Relaxed structures from a DFT study of an O vacancy near the interface of SiO2 on Si0.5Ge0.5(001) strained to Si

They can include metastable forms and reference structures, such as a clean host or a free molecule. Learned potentials proposed many of the starting structures, and made any amorphous part.

A periodic cell (Ge44H6O68Si89, charge +1, net moment 1 μB), relaxed in r2SCAN:
207
Lattice="10.8886 0 0 0 10.8886 0 0.5626 0.159 30.5215" pbc="T T T"
O 2.848 8.146 0.094
O 8.339 2.667 0.244
Si 1.708 7.034 0.557
Si 3.926 9.302 0.604
Si 1.413 1.197 0.731
Si 4.454 4.175 0.692
Si 7.271 1.531 0.787
Si 9.424 3.765 0.83
Si 7.524 7.311 0.784
Si 9.197 9.022 0.794
Si 2.814 5.38 1.882
Ge 5.628 8.214 1.916
Si 8.327 5.464 2.031
Ge 0.184 8.159 1.994
Si 2.851 10.829 2.049
Ge 0.098 2.582 2.127
Ge 5.744 2.789 2.099
Si 8.308 10.797 2.094
Ge 4.219 6.758 3.31
Ge 4.241 1.367 3.389
Si 1.538 4.036 3.373
Si 7.042 4.142 3.518
Ge 9.732 6.75 3.459
Si 1.509 9.514 3.455
Si 6.898 9.527 3.464
Ge 9.631 1.241 3.556
Si 2.892 2.741 4.794
Ge 5.564 5.425 4.846
Si 2.899 8.15 4.765
Si 8.317 8.17 4.795
Si 8.345 2.738 4.875
Ge 0.195 5.347 4.859
Ge 0.155 10.787 4.932
Ge 5.567 10.872 4.876
Ge 1.558 1.36 6.231
Si 4.199 4.066 6.24
Ge 1.586 6.783 6.22
Ge 6.987 6.81 6.233
Si 4.18 9.492 6.227
Ge 6.983 1.371 6.261
Si 9.685 4.038 6.276
Si 9.62 9.465 6.275
Si 8.316 5.39 7.623
Ge 0.162 8.145 7.638
Ge 5.593 8.198 7.647
Si 2.858 10.836 7.629
Ge 0.177 2.719 7.682
Ge 5.595 2.755 7.658
Si 2.884 5.401 7.655
Si 8.306 10.845 7.656
Ge 4.192 1.342 9.02
Ge 9.662 6.75 9.036
Si 1.524 9.51 9.043
Ge 9.647 1.331 9.077
Si 1.56 4.065 9.066
Si 6.996 4.08 9.06
Ge 4.217 6.793 9.067
Si 6.961 9.535 9.065
Si 8.313 8.155 10.399
Si 2.901 2.73 10.453
Si 8.316 2.742 10.476
Ge 5.619 5.406 10.474
Ge 11.044 5.369 10.461
Si 2.865 8.195 10.453
Ge 11.041 10.826 10.478
Ge 5.562 10.88 10.455
Ge 1.548 6.772 11.85
Si 9.607 9.472 11.817
Ge 1.573 1.344 11.857
Ge 6.921 1.396 11.879
Si 4.233 4.063 11.867
Si 9.672 4.055 11.889
Ge 7.019 6.804 11.872
Si 4.178 9.558 11.861
Ge 10.966 8.113 13.211
Ge 5.596 8.232 13.204
Si 8.228 10.796 13.17
Ge 11.081 2.716 13.266
Si 2.922 5.406 13.253
Si 8.351 5.408 13.291
Si 2.875 10.879 13.326
Ge 5.571 2.792 13.375
Ge 9.608 1.24 14.5
Si 1.606 4.069 14.649
Ge 4.282 6.836 14.63
Si 1.465 9.437 14.557
Si 7.026 4.144 14.747
Si 6.922 9.534 14.67
Ge 4.181 1.393 14.82
Ge 9.646 6.781 14.76
Si 10.939 10.717 15.859
Si 8.38 2.654 15.962
Si 2.817 8.162 15.961
Ge 11.143 5.39 16.074
Ge 5.824 5.698 16.139
Si 8.266 8.233 16.086
Si 3.039 2.993 16.22
Ge 5.631 10.892 16.171
O 1.08 0.893 16.562
Si 10.081 3.627 17.225
Si 3.978 9.621 17.34
Si 7.324 1.167 17.426
Si 4.247 4.585 17.384
Si 1.849 6.57 17.38
Si 9.441 9.753 17.367
Si 0.801 2.024 17.688
O 2.303 2.655 17.706
Ge 6.933 7.194 17.786
O 3.077 5.622 17.915
O 8.417 10.926 17.925
H 3.057 10.574 18.02
H 9.657 4.009 18.584
O 6.816 2.003 18.737
O 5.008 3.962 18.689
O 1.122 7.198 18.696
O 10.005 8.959 18.695
Si 5.313 8.575 18.886
O 11.191 1.249 19.02
Si 6.334 3.393 19.412
O 7.549 4.476 19.437
Si 10.648 7.654 19.418
O 9.606 6.403 19.454
Si 8.021 6.03 19.643
O 5.917 9.852 19.757
O 4.668 7.562 20.018
Si 10.972 1.257 20.608
O 5.912 3.079 20.932
O 11.072 8.116 20.915
O 9.394 1.223 21.039
O 0.781 2.586 21.175
O 7.773 6.342 21.241
O 0.761 10.776 21.167
Si 5.682 10.374 21.274
O 4.705 0.764 21.429
Si 4.544 7.643 21.63
O 3.362 2.971 21.68
Si 4.821 2.326 21.845
Si 10.995 9.449 21.815
O 1.644 4.946 21.946
O 7.103 10.861 21.851
Si 8.649 0.26 22.117
Si 1.847 3.329 22.116
O 3.023 7.29 22.06
O 5.013 9.133 22.098
O 9.429 9.735 22.126
O 5.465 6.538 22.361
Si 6.994 6.119 22.643
Si 2.326 6.08 22.87
O 7.085 4.594 23.21
O 0.881 9.19 23.211
O 5.384 2.515 23.367
O 8.763 0.947 23.58
O 1.519 2.82 23.621
O 3.456 5.293 23.724
O 7.535 7.096 23.824
O 1.269 6.69 23.939
Si 6.331 3.543 24.193
H 2.026 3.212 24.34
Si 0.576 8.085 24.334
O 9.895 7.891 24.503
Si 8.146 1.198 25.032
O 7.403 2.646 25.058
Si 8.496 7.38 25.081
O 5.396 4.414 25.212
Si 3.941 5.125 25.237
O 7.1 10.916 25.459
O 1.13 8.654 25.746
O 2.809 4.118 25.868
O 8.734 6.029 25.94
H 2.696 10.698 25.923
O 9.482 1.149 26.045
O 3.954 6.587 25.954
O 7.92 8.512 26.096
O 5.364 8.88 26.259
Si 6.807 9.634 26.426
Si 2.019 9.62 26.643
O 0.893 2.401 26.691
Si 4.394 7.778 26.972
Si 10.698 1.29 27.053
Si 2.048 3.496 27.145
Si 8.869 5.451 27.447
O 3.073 8.671 27.441
O 0.812 10.564 27.541
O 6.888 10.216 27.937
O 3.127 2.657 27.988
O 5.222 4.292 27.961
O 1.401 4.711 27.953
O 5.433 1.545 28.247
O 7.45 5.708 28.197
O 10.124 6.199 28.224
O 5.134 6.998 28.192
O 10.227 1.202 28.593
Si 4.617 2.904 28.577
Si 5.901 5.623 28.638
Si 6.134 0.282 29.012
Si 11.398 5.551 29.017
Si 11.029 10.778 29.162
O 1.463 6.659 29.722
O 10.116 9.587 29.69
O 5.031 10.267 29.789
H 7.834 7.262 29.865
O 7.227 0.902 30.01
O 10.825 4.492 30.073
O 1.25 0.24 30.228
O 4.536 3.155 30.164
O 5.784 5.449 30.248
H 2.573 2.306 30.323

A periodic cell (Ge44H6O68Si89, charge +2, net moment 2 μB), relaxed in r2SCAN:
207
Lattice="10.8886 0 0 0 10.8886 0 0.5626 0.159 30.5215" pbc="T T T"
O 8.345 2.601 0.222
O 2.843 8.1 0.162
Si 4.341 4.143 0.645
Si 3.925 9.252 0.648
Si 1.311 1.071 0.655
Si 7.244 1.487 0.741
Si 1.677 7.043 0.65
Si 9.415 3.724 0.774
Si 7.477 7.267 0.804
Si 9.107 9.005 0.795
Si 2.794 5.379 1.927
Ge 5.683 2.755 2.02
Si 8.308 5.412 2.007
Ge 0.112 8.175 2.014
Ge 5.603 8.171 1.964
Si 2.81 10.807 2.024
Ge 0.139 2.588 2.06
Si 8.257 10.775 2.101
Ge 4.198 6.737 3.348
Ge 4.203 1.344 3.356
Si 1.514 4.019 3.379
Ge 9.694 6.721 3.449
Si 1.475 9.507 3.45
Ge 9.633 1.249 3.489
Si 6.989 4.098 3.461
Si 6.872 9.509 3.483
Si 2.872 2.719 4.792
Si 8.319 2.718 4.833
Ge 5.556 5.393 4.846
Si 2.863 8.142 4.777
Si 8.294 8.147 4.804
Ge 0.164 5.331 4.859
Ge 0.127 10.795 4.915
Ge 5.524 10.859 4.87
Ge 1.532 1.347 6.226
Ge 6.963 1.354 6.235
Si 4.182 4.048 6.231
Ge 1.554 6.767 6.218
Ge 6.963 6.789 6.232
Si 4.148 9.486 6.228
Si 9.647 4.022 6.255
Si 9.603 9.46 6.259
Si 8.298 5.378 7.63
Ge 0.142 8.143 7.641
Ge 5.568 8.185 7.647
Si 2.833 10.829 7.642
Ge 0.148 2.711 7.677
Ge 5.584 2.742 7.654
Si 2.867 5.389 7.656
Si 8.285 10.836 7.652
Ge 4.176 1.341 9.015
Ge 9.642 6.748 9.031
Si 1.503 9.502 9.047
Ge 9.625 1.323 9.071
Si 1.538 4.055 9.056
Si 6.975 4.072 9.057
Ge 4.196 6.785 9.065
Si 6.941 9.525 9.055
Si 8.295 8.152 10.408
Si 2.884 2.729 10.462
Si 8.299 2.738 10.484
Ge 5.603 5.403 10.486
Ge 11.032 5.37 10.464
Si 2.849 8.19 10.468
Ge 11.024 10.824 10.491
Ge 5.549 10.878 10.458
Si 9.593 9.468 11.824
Ge 1.556 1.345 11.862
Ge 6.905 1.396 11.879
Si 4.217 4.062 11.874
Si 9.658 4.057 11.886
Ge 1.535 6.765 11.854
Ge 7.002 6.804 11.878
Si 4.164 9.563 11.86
Ge 10.959 8.107 13.225
Ge 5.586 8.245 13.217
Si 8.219 10.804 13.181
Ge 11.067 2.722 13.283
Si 2.908 5.405 13.273
Si 8.344 5.411 13.303
Si 2.865 10.883 13.341
Ge 5.559 2.791 13.389
Ge 9.595 1.249 14.512
Ge 4.261 6.853 14.63
Si 1.457 9.439 14.564
Si 1.587 4.074 14.671
Si 6.916 9.551 14.679
Ge 4.169 1.398 14.834
Si 7.019 4.148 14.754
Ge 9.645 6.775 14.774
Si 10.936 10.725 15.87
Si 8.379 2.665 15.986
Si 2.807 8.175 15.984
Ge 11.133 5.39 16.12
Ge 5.812 5.719 16.121
Si 8.281 8.257 16.083
Si 3.02 2.994 16.242
Ge 5.623 10.902 16.194
O 1.086 0.903 16.554
Si 10.087 3.609 17.269
Si 7.323 1.179 17.449
Si 4.235 4.608 17.367
Si 1.84 6.592 17.418
Si 3.978 9.623 17.367
Si 9.451 9.767 17.394
Si 0.806 1.991 17.726
O 2.302 2.644 17.73
Ge 6.945 7.209 17.746
O 3.075 5.639 17.926
O 8.416 10.937 17.93
H 3.058 10.574 18.05
O 5.033 3.974 18.632
H 9.671 3.99 18.629
O 1.138 7.235 18.737
O 10.016 8.984 18.722
O 6.836 2.027 18.758
Si 5.363 8.588 18.885
O 11.206 1.161 19.03
Si 6.359 3.445 19.381
O 7.579 4.52 19.377
O 9.619 6.433 19.452
Si 10.66 7.688 19.464
Si 8.03 6.074 19.601
O 5.989 9.872 19.722
O 4.783 7.559 20.033
Si 10.965 1.209 20.626
O 5.914 3.222 20.903
O 9.388 1.153 21.049
O 11.053 8.134 20.972
O 0.739 2.585 21.119
O 7.716 6.427 21.17
Si 5.695 10.443 21.216
O 4.775 0.873 21.264
O 0.765 10.762 21.251
O 3.323 2.993 21.544
Si 4.554 7.743 21.629
Si 4.803 2.414 21.744
O 1.615 4.962 21.861
Si 11.013 9.437 21.928
O 7.11 10.817 21.883
Si 1.82 3.343 22.035
O 3.043 7.284 21.967
O 4.879 9.284 22.016
Si 8.649 0.243 22.181
O 9.454 9.729 22.285
O 5.536 6.812 22.509
Si 7.04 6.266 22.628
Si 2.368 6.06 22.773
O 7.022 4.742 23.171
O 5.33 2.598 23.271
O 0.922 9.153 23.304
O 1.52 2.832 23.541
O 8.735 0.987 23.612
O 3.526 5.229 23.553
O 7.811 7.189 23.739
O 1.408 6.651 23.929
Si 6.268 3.634 24.089
H 1.986 3.252 24.27
Si 0.819 8.049 24.467
O 10.168 7.749 24.825
O 7.361 2.804 24.931
Si 8.053 1.354 25.018
Si 3.92 5.117 25.103
Si 8.615 7.593 25.055
O 5.348 4.391 25.186
O 6.929 0.233 25.423
O 2.721 4.226 25.763
O 4.059 6.571 25.78
O 1.556 8.545 25.803
O 8.114 8.874 25.895
O 9.213 1.493 26.146
O 8.422 6.337 26.147
O 5.554 8.774 26.078
Si 6.823 9.772 26.308
Si 10.747 1.311 26.648
H 2.782 10.591 26.647
O 0.653 2.757 26.67
Si 4.688 7.618 26.829
Si 1.975 3.604 27.053
Si 2.258 9.282 27.058
Si 8.778 5.953 27.612
O 3.469 8.334 27.596
O 3.05 2.68 27.821
O 5.314 4.087 27.934
O 5.622 6.771 27.881
O 6.826 10.213 27.867
O 1.55 4.859 27.98
O 10.654 0.753 28.183
O 10.212 6.225 28.168
O 5.243 1.423 28.336
O 1.221 9.449 28.29
O 7.663 5.205 28.416
Si 4.48 2.821 28.55
Si 6.009 5.38 28.6
Si 6.095 0.214 29.005
Si 0.581 5.543 29.049
Si 11.122 10.414 29.127
O 9.894 9.522 29.703
O 5.098 10.136 29.835
O 7.213 0.887 29.948
O 1.403 6.653 29.851
H 7.775 7.245 29.863
H 2.429 1.97 30.046
O 10.73 4.457 29.953
O 4.272 3.205 30.113
O 5.72 5.383 30.188
O 0.911 10.982 30.48

A periodic cell (Ge44H6O68Si89, charge +1, net moment 1 μB), relaxed in r2SCAN:
207
Lattice="10.8886 0 0 0 10.8886 0 0.5626 0.159 30.5215" pbc="T T T"
O 2.844 8.156 0.12
O 8.378 2.668 0.239
Si 4.409 4.103 0.548
Si 1.666 7.087 0.565
Si 3.926 9.311 0.598
Si 1.315 1.275 0.695
Si 7.277 1.54 0.733
Si 7.512 7.349 0.684
Si 9.148 9.132 0.663
Si 9.461 3.766 0.829
Si 2.806 5.373 1.808
Ge 5.626 8.21 1.897
Ge 0.125 8.253 1.938
Ge 5.712 2.794 2.023
Si 8.319 5.506 1.955
Si 2.806 10.882 1.977
Si 8.28 10.812 2.085
Ge 0.097 2.621 2.195
Ge 4.217 1.385 3.334
Ge 4.203 6.747 3.256
Si 1.541 4.085 3.365
Si 7.02 4.162 3.428
Ge 9.71 6.802 3.396
Si 6.878 9.539 3.443
Si 1.487 9.558 3.401
Ge 9.605 1.249 3.547
Si 2.877 8.167 4.715
Si 2.888 2.764 4.775
Si 8.309 2.765 4.84
Ge 0.175 5.403 4.824
Ge 5.557 5.434 4.806
Si 8.302 8.189 4.78
Ge 5.534 10.89 4.843
Ge 0.144 10.801 4.923
Ge 1.546 1.381 6.207
Ge 6.956 1.388 6.227
Si 4.198 4.084 6.213
Si 9.666 4.07 6.228
Ge 1.569 6.815 6.192
Ge 6.97 6.82 6.202
Si 4.156 9.506 6.189
Si 9.609 9.48 6.258
Ge 5.581 2.77 7.65
Si 2.872 5.422 7.634
Si 8.303 5.407 7.61
Ge 0.15 8.164 7.636
Ge 5.573 8.211 7.625
Si 2.843 10.849 7.618
Si 8.288 10.866 7.639
Ge 0.155 2.744 7.656
Ge 4.179 1.357 9.006
Si 1.547 4.081 9.041
Si 6.984 4.093 9.046
Ge 9.648 6.765 9.023
Si 1.511 9.527 9.035
Si 6.946 9.546 9.042
Ge 9.633 1.35 9.056
Ge 4.204 6.808 9.05
Si 2.885 2.744 10.45
Si 8.298 8.169 10.398
Si 8.302 2.754 10.475
Ge 5.605 5.418 10.473
Ge 11.035 5.384 10.456
Si 2.853 8.207 10.456
Ge 11.026 10.844 10.477
Ge 5.552 10.893 10.45
Ge 1.54 6.779 11.849
Si 9.598 9.48 11.817
Ge 1.56 1.357 11.855
Ge 6.912 1.403 11.878
Si 4.222 4.072 11.867
Si 9.662 4.067 11.881
Ge 7.006 6.815 11.87
Si 4.169 9.573 11.855
Ge 10.961 8.117 13.223
Ge 5.583 8.246 13.211
Si 8.221 10.804 13.182
Ge 11.067 2.727 13.275
Si 2.912 5.413 13.267
Si 8.343 5.416 13.296
Si 2.866 10.89 13.333
Ge 5.559 2.794 13.386
Ge 9.603 1.247 14.511
Ge 4.266 6.854 14.637
Si 1.464 9.444 14.568
Si 1.59 4.075 14.662
Si 6.916 9.538 14.681
Ge 4.17 1.394 14.836
Si 7.019 4.151 14.752
Ge 9.643 6.777 14.771
Si 10.934 10.719 15.876
Si 8.376 2.659 15.977
Si 2.807 8.172 15.992
Ge 11.13 5.383 16.11
Ge 5.816 5.716 16.134
Si 8.265 8.231 16.094
Si 3.015 2.992 16.238
Ge 5.618 10.883 16.193
O 1.074 0.889 16.586
Si 10.079 3.604 17.263
Si 7.318 1.164 17.434
Si 4.232 4.601 17.37
Si 1.83 6.583 17.418
Si 3.989 9.599 17.392
Si 9.441 9.746 17.385
Si 0.799 1.992 17.746
O 2.292 2.65 17.724
Ge 6.955 7.178 17.795
O 3.071 5.635 17.921
O 8.415 10.925 17.918
H 3.069 10.56 18.063
O 5.025 3.967 18.638
H 9.642 4.004 18.611
O 6.815 2.004 18.735
O 1.117 7.209 18.738
O 10.001 8.953 18.706
Si 5.367 8.562 18.928
O 11.214 1.186 19.065
Si 6.328 3.398 19.401
O 7.553 4.469 19.432
O 9.606 6.408 19.481
Si 10.643 7.667 19.472
Si 8.026 6.017 19.677
O 5.972 9.855 19.763
O 4.805 7.523 20.072
Si 10.913 1.234 20.656
O 5.843 3.101 20.894
O 9.321 1.18 21.014
O 11.04 8.141 20.964
O 0.644 2.619 21.174
O 4.634 0.788 21.28
O 7.757 6.317 21.26
Si 5.649 10.424 21.258
O 0.687 10.78 21.294
O 3.232 2.976 21.453
Si 4.682 2.348 21.724
Si 4.596 7.672 21.681
O 1.589 4.988 21.89
Si 10.913 9.437 21.928
O 7.027 10.941 21.905
Si 1.774 3.366 22.049
O 3.064 7.276 22.007
O 4.953 9.207 22.08
Si 8.594 0.268 22.155
O 9.328 9.712 22.157
O 5.553 6.684 22.52
Si 7.04 6.082 22.704
Si 2.342 6.078 22.819
O 6.989 4.51 23.12
O 5.129 2.552 23.266
O 0.738 9.15 23.339
O 8.786 0.974 23.594
O 1.541 2.843 23.557
O 3.482 5.232 23.599
O 1.373 6.69 23.948
O 7.766 6.891 23.904
Si 6.169 3.486 24.085
H 1.996 3.262 24.294
Si 0.681 8.036 24.506
O 7.115 2.496 24.934
O 10.062 7.656 24.866
Si 8.1 1.22 25.031
Si 3.934 5.139 25.137
O 5.359 4.395 25.154
Si 8.624 7.092 25.264
O 7.322 10.74 25.475
O 2.772 4.233 25.825
O 4.043 6.601 25.803
O 1.404 8.601 25.821
O 8.761 5.64 26.006
O 9.26 1.643 26.078
O 7.975 8.235 26.235
O 5.485 8.823 26.215
H 2.914 10.576 26.343
Si 6.958 9.484 26.445
O 0.687 2.911 26.721
Si 4.594 7.648 26.908
Si 2.202 9.445 26.944
Si 2.08 3.609 27.139
Si 10.067 2.476 27.209
Si 9.064 4.887 27.43
O 3.311 8.4 27.582
O 3.122 2.556 27.797
O 5.287 4.096 27.855
O 5.52 6.764 27.936
O 1.134 10.054 28.02
O 6.975 10.108 27.954
O 10.26 5.803 28.116
O 5.407 1.395 28.184
O 1.836 4.801 28.203
O 7.68 5.089 28.288
O 10.351 1.322 28.367
Si 4.586 2.761 28.457
Si 6.094 5.353 28.512
Si 6.188 0.202 28.966
Si 11.034 10.872 29.015
Si 0.651 5.483 29.058
O 9.932 9.828 29.629
O 1.331 6.758 29.792
H 7.771 7.228 29.783
O 5.11 10.208 29.802
O 7.247 0.93 29.948
O 4.477 3.063 30.054
O 10.988 4.409 30.132
O 5.8 5.326 30.123
O 0.961 0.401 30.348
H 2.454 2.386 30.27

A periodic cell (Ge44H6O68Si89, charge +2), relaxed in r2SCAN:
207
Lattice="10.8886 0 0 0 10.8886 0 0.5626 0.159 30.5215" pbc="T T T"
O 8.342 2.604 0.226
O 2.841 8.102 0.165
Si 4.342 4.142 0.637
Si 1.675 7.044 0.648
Si 3.924 9.254 0.647
Si 1.307 1.07 0.653
Si 7.245 1.485 0.74
Si 9.414 3.727 0.773
Si 7.474 7.267 0.805
Si 9.107 9.003 0.793
Si 2.796 5.379 1.924
Ge 5.68 2.753 2.018
Si 8.306 5.413 2.009
Ge 0.112 8.175 2.016
Ge 5.602 8.173 1.966
Si 2.807 10.808 2.024
Ge 0.14 2.59 2.059
Si 8.259 10.775 2.102
Ge 4.197 6.738 3.347
Ge 4.201 1.346 3.355
Si 1.514 4.022 3.377
Ge 9.692 6.723 3.45
Si 1.474 9.507 3.45
Ge 9.633 1.251 3.488
Si 6.986 4.098 3.459
Si 6.871 9.512 3.483
Si 2.871 2.721 4.793
Si 8.318 2.719 4.833
Ge 5.555 5.394 4.845
Si 2.862 8.143 4.778
Si 8.292 8.148 4.806
Ge 0.165 5.333 4.859
Ge 0.125 10.797 4.916
Ge 5.523 10.862 4.87
Ge 1.531 1.348 6.226
Ge 6.962 1.355 6.234
Si 4.181 4.049 6.23
Ge 1.553 6.768 6.219
Ge 6.962 6.789 6.232
Si 4.148 9.487 6.228
Si 9.646 4.023 6.253
Si 9.602 9.462 6.259
Si 8.298 5.38 7.63
Ge 0.142 8.144 7.643
Ge 5.567 8.186 7.648
Si 2.833 10.831 7.643
Ge 0.146 2.712 7.678
Ge 5.583 2.744 7.655
Si 2.866 5.39 7.657
Si 8.284 10.837 7.653
Ge 4.175 1.343 9.015
Ge 9.641 6.749 9.032
Si 1.502 9.504 9.048
Ge 9.624 1.324 9.072
Si 1.537 4.056 9.056
Si 6.974 4.073 9.058
Ge 4.195 6.787 9.065
Si 6.94 9.526 9.055
Si 8.294 8.154 10.41
Si 2.883 2.73 10.464
Si 8.298 2.74 10.486
Ge 5.602 5.404 10.487
Ge 11.031 5.372 10.465
Si 2.848 8.191 10.47
Ge 11.023 10.826 10.492
Ge 5.549 10.879 10.46
Si 9.593 9.469 11.825
Ge 1.556 1.346 11.863
Ge 6.904 1.397 11.88
Si 4.217 4.064 11.875
Si 9.657 4.059 11.887
Ge 1.534 6.765 11.855
Ge 7.002 6.805 11.88
Si 4.164 9.564 11.861
Ge 10.958 8.108 13.227
Ge 5.585 8.246 13.22
Si 8.218 10.805 13.182
Ge 11.066 2.724 13.285
Si 2.908 5.407 13.275
Si 8.344 5.412 13.305
Si 2.865 10.884 13.343
Ge 5.559 2.792 13.391
Ge 9.594 1.25 14.513
Ge 4.26 6.854 14.632
Si 1.458 9.44 14.565
Si 1.587 4.075 14.672
Si 6.916 9.552 14.681
Ge 4.168 1.4 14.835
Si 7.018 4.149 14.756
Ge 9.644 6.777 14.776
Si 10.935 10.726 15.871
Si 8.379 2.667 15.988
Si 2.807 8.176 15.987
Ge 11.133 5.391 16.122
Ge 5.813 5.721 16.124
Si 8.281 8.258 16.085
Si 3.019 2.995 16.244
Ge 5.623 10.903 16.195
O 1.085 0.906 16.552
Si 10.087 3.61 17.271
Si 7.322 1.18 17.45
Si 4.235 4.609 17.369
Si 1.839 6.594 17.421
Si 3.978 9.624 17.369
Si 9.451 9.768 17.396
Si 0.805 1.991 17.727
O 2.301 2.644 17.732
Ge 6.946 7.21 17.749
O 3.074 5.641 17.927
O 8.416 10.938 17.93
H 3.058 10.578 18.049
O 5.033 3.974 18.634
H 9.672 3.993 18.631
O 1.137 7.237 18.739
O 10.017 8.985 18.722
O 6.834 2.027 18.758
Si 5.363 8.591 18.888
O 11.202 1.16 19.028
Si 6.359 3.445 19.383
O 7.58 4.52 19.373
O 9.619 6.436 19.454
Si 10.66 7.69 19.469
Si 8.031 6.073 19.603
O 5.99 9.875 19.722
O 4.781 7.562 20.033
Si 10.967 1.213 20.626
O 5.916 3.223 20.904
O 11.052 8.14 20.974
O 9.39 1.159 21.051
O 0.743 2.591 21.108
O 7.714 6.419 21.172
Si 5.698 10.446 21.219
O 0.769 10.767 21.25
O 4.776 0.874 21.263
O 3.324 2.997 21.539
Si 4.555 7.744 21.631
Si 4.802 2.416 21.745
O 1.616 4.968 21.856
Si 11.017 9.444 21.932
O 7.114 10.821 21.881
Si 1.821 3.349 22.029
O 3.043 7.289 21.968
O 4.885 9.284 22.018
Si 8.652 0.25 22.186
O 9.459 9.737 22.29
O 5.534 6.808 22.506
Si 7.037 6.261 22.63
Si 2.365 6.064 22.773
O 7.019 4.739 23.177
O 5.325 2.597 23.272
O 0.932 9.159 23.302
O 1.515 2.835 23.532
O 8.735 0.997 23.613
O 3.522 5.232 23.554
O 7.809 7.189 23.735
O 1.403 6.656 23.927
Si 6.263 3.63 24.095
H 1.975 3.25 24.269
Si 0.82 8.056 24.467
O 10.166 7.763 24.816
O 7.349 2.797 24.939
Si 8.056 1.353 25.026
Si 3.912 5.116 25.104
Si 8.616 7.584 25.052
O 5.34 4.389 25.188
O 6.94 0.219 25.422
O 2.712 4.226 25.762
O 4.054 6.57 25.782
O 1.556 8.542 25.806
O 8.104 8.846 25.912
O 8.441 6.308 26.125
O 5.544 8.776 26.079
O 9.211 1.501 26.157
Si 6.822 9.762 26.311
Si 10.762 1.289 26.631
H 2.792 10.59 26.647
O 0.64 2.765 26.686
Si 4.681 7.618 26.83
Si 1.972 3.598 27.055
Si 2.256 9.287 27.06
Si 8.791 5.931 27.592
O 3.463 8.332 27.601
O 3.057 2.672 27.811
O 5.321 4.086 27.932
O 5.62 6.772 27.88
O 6.824 10.207 27.87
O 1.572 4.853 27.997
O 10.643 0.757 28.19
O 10.222 6.212 28.154
O 5.251 1.424 28.337
O 1.225 9.454 28.298
O 7.668 5.212 28.41
Si 4.483 2.82 28.544
Si 6.013 5.381 28.595
Si 6.098 0.212 29.005
Si 0.587 5.54 29.047
Si 11.118 10.418 29.125
O 9.894 9.517 29.704
O 5.096 10.139 29.837
O 1.396 6.657 29.853
H 7.765 7.242 29.868
O 7.216 0.88 29.951
H 2.428 1.967 30.044
O 10.728 4.461 29.955
O 4.269 3.206 30.107
O 5.725 5.38 30.185
O 0.9 10.983 30.486
